Relaxed crystal structures

NaV3O7 (Pmmn), relaxed in r2SCAN+U:
{"group": "Pmmn", "origin": 2, "cell": {"a": 5.334, "b": 10.261, "c": 5.042}, "sites": [["Na", "2a", 0.25, 0.25, 0.164], ["V", "2b", 0.25, 0.75, 0.424], ["V", "4e", 0.25, 0.0191, 0.6323], ["O", "2b", 0.25, 0.75, 0.1093], ["O", "4e", 0.25, 0.0544, 0.9404], ["O", "8g", 0.0176, 0.6224, 0.5327]]}

NaV3O7 (Pmmn), relaxed in HSE06:
{"group": "Pmmn", "origin": 2, "cell": {"a": 5.254, "b": 10.388, "c": 5.31}, "sites": [["Na", "2a", 0.25, 0.25, 0.1481], ["V", "2b", 0.25, 0.75, 0.4215], ["V", "4e", 0.25, 0.0227, 0.6142], ["O", "2b", 0.25, 0.75, 0.1244], ["O", "4e", 0.25, 0.0603, 0.901], ["O", "8g", 0.0136, 0.6167, 0.5438]]}

NaV3O7 (Pmn21), relaxed in r2SCAN+U:
{"group": "Pmn2_1", "cell": {"a": 5.276, "b": 5.004, "c": 10.431}, "sites": [["Na", "2a", 0, 0.1563, 0.245], ["V", "2a", 0, 0.4046, 0.7469], ["V", "2a", 0, 0.6325, 0.0159], ["V", "2a", 0, 0.6129, 0.4771], ["O", "2a", 0, 0.0853, 0.7469], ["O", "2a", 0, 0.9433, 0.0496], ["O", "2a", 0, 0.9235, 0.4461], ["O", "4b", 0.2306, 0.5364, 0.6146], ["O", "4b", 0.2429, 0.5316, 0.8784]]}

PaV3O6 (R3), relaxed in r2SCAN+U:
{"group": "R3", "cell": {"a": 5.328, "c": 14.307}, "sites": [["Pa", "3a", 0, 0, 0], ["V", "3a", 0, 0, 0.2], ["V", "3a", 0, 0, 0.5068], ["V", "3a", 0, 0, 0.7008], ["O", "9b", 0.0502, 0.3654, 0.269], ["O", "9b", 0.0163, 0.6659, 0.772]]}
